Relaxed crystal structures

K6Na2MnW6O24·12H2O (R-3m), relaxed in r2SCAN+U+rVV10:
{"group": "R-3m", "cell": {"a": 12.966, "c": 18.103}, "sites": [["K", "18h", 0.1443, 0.8557, 0.1889], ["Na", "6c", 0, 0, 0.266], ["Mn", "3a", 0, 0, 0], ["W", "18f", 0.2458, 0, 0], ["O", "18h", 0.0748, 0.9252, 0.0522], ["O", "18h", 0.0902, 0.9098, 0.33], ["O", "18h", 0.0878, 0.9122, 0.8044], ["O", "18h", 0.1452, 0.8548, 0.9445], ["O", "36i", 0.0239, 0.39, 0.2648], ["H", "18h", 0.0978, 0.9022, 0.8566], ["H", "18h", 0.1258, 0.8742, 0.7778], ["H", "36i", 0.0434, 0.2068, 0.3581]]}

K6Li2MnW6O24·12H2O (R-3m), relaxed in r2SCAN+U+rVV10:
{"group": "R-3m", "cell": {"a": 12.812, "c": 17.821}, "sites": [["K", "18h", 0.1452, 0.8548, 0.1913], ["Li", "6c", 0, 0, 0.2683], ["Mn", "3a", 0, 0, 0], ["W", "18f", 0.2483, 0, 0], ["O", "18h", 0.0752, 0.9248, 0.0535], ["O", "18h", 0.081, 0.919, 0.3297], ["O", "18h", 0.0804, 0.9196, 0.8004], ["O", "18h", 0.1463, 0.8537, 0.9433], ["O", "36i", 0.0286, 0.393, 0.2644], ["H", "18h", 0.0855, 0.9145, 0.8544], ["H", "18h", 0.1208, 0.8792, 0.7785], ["H", "36i", 0.0339, 0.1886, 0.3585]]}

K6Li2MnMo6O24·12H2O (R-3m), relaxed in r2SCAN+U+rVV10:
{"group": "R-3m", "cell": {"a": 12.765, "c": 17.814}, "sites": [["K", "18h", 0.1442, 0.8558, 0.1903], ["Li", "6c", 0, 0, 0.266], ["Mn", "3a", 0, 0, 0], ["Mo", "18f", 0.2486, 0, 0], ["O", "18h", 0.0751, 0.9249, 0.0538], ["O", "18h", 0.0811, 0.9189, 0.3288], ["O", "18h", 0.0808, 0.9192, 0.8011], ["O", "18h", 0.1464, 0.8536, 0.9429], ["O", "36i", 0.0277, 0.3928, 0.2645], ["H", "18h", 0.0861, 0.9139, 0.8551], ["H", "18h", 0.1213, 0.8787, 0.7788], ["H", "36i", 0.0337, 0.1887, 0.3576]]}

Rb6Na2MnW6O24·12H2O (R-3m), relaxed in r2SCAN+U+rVV10:
{"group": "R-3m", "cell": {"a": 13.048, "c": 18.649}, "sites": [["Rb", "18h", 0.1486, 0.8514, 0.1891], ["Na", "6c", 0, 0, 0.264], ["Mn", "3a", 0, 0, 0], ["W", "18f", 0.2438, 0, 0], ["O", "18h", 0.0743, 0.9257, 0.0507], ["O", "18h", 0.0881, 0.9119, 0.3306], ["O", "18h", 0.0895, 0.9105, 0.8045], ["O", "18h", 0.1438, 0.8562, 0.9451], ["O", "36i", 0.0233, 0.392, 0.2682], ["H", "18h", 0.0997, 0.9003, 0.8552], ["H", "18h", 0.127, 0.873, 0.778], ["H", "36i", 0.0423, 0.2043, 0.3569]]}

K6Na2MnMo6O24·12H2O (R-3m), relaxed in r2SCAN+U+rVV10:
{"group": "R-3m", "cell": {"a": 12.927, "c": 18.078}, "sites": [["K", "18h", 0.1429, 0.8571, 0.1878], ["Na", "6c", 0, 0, 0.2647], ["Mn", "3a", 0, 0, 0], ["Mo", "18f", 0.2459, 0, 0], ["O", "18h", 0.0747, 0.9253, 0.0525], ["O", "18h", 0.0901, 0.9099, 0.3299], ["O", "18h", 0.0884, 0.9116, 0.8046], ["O", "18h", 0.1451, 0.8549, 0.944], ["O", "36i", 0.0227, 0.3897, 0.2649], ["H", "18h", 0.0984, 0.9016, 0.857], ["H", "18h", 0.1266, 0.8734, 0.7778], ["H", "36i", 0.0433, 0.2069, 0.3579]]}

Rb6Li2MnW6O24·12H2O (R-3m), relaxed in r2SCAN+U+rVV10:
{"group": "R-3m", "cell": {"a": 12.918, "c": 18.415}, "sites": [["Rb", "18h", 0.1492, 0.8508, 0.1908], ["Li", "6c", 0, 0, 0.2686], ["Mn", "3a", 0, 0, 0], ["W", "18f", 0.2458, 0, 0], ["O", "18h", 0.0746, 0.9254, 0.0519], ["O", "18h", 0.0799, 0.9201, 0.329], ["O", "18h", 0.082, 0.918, 0.8003], ["O", "18h", 0.1446, 0.8554, 0.944], ["O", "36i", 0.0275, 0.3952, 0.2682], ["H", "18h", 0.0883, 0.9117, 0.8524], ["H", "18h", 0.1217, 0.8783, 0.7778], ["H", "36i", 0.034, 0.1884, 0.3558]]}

Cs6Na2MnW6O24·12H2O (R-3m), relaxed in r2SCAN+U+rVV10:
{"group": "R-3m", "cell": {"a": 13.139, "c": 19.502}, "sites": [["Cs", "18h", 0.1546, 0.8454, 0.1881], ["Na", "6c", 0, 0, 0.2619], ["Mn", "3a", 0, 0, 0], ["W", "18f", 0.2416, 0, 0], ["O", "18h", 0.0738, 0.9262, 0.0486], ["O", "18h", 0.0864, 0.9136, 0.3288], ["O", "18h", 0.0918, 0.9082, 0.8045], ["O", "18h", 0.1423, 0.8577, 0.9461], ["O", "36i", 0.0229, 0.3949, 0.2728], ["H", "18h", 0.1022, 0.8978, 0.853], ["H", "18h", 0.1286, 0.8714, 0.7783], ["H", "36i", 0.0417, 0.2025, 0.353]]}
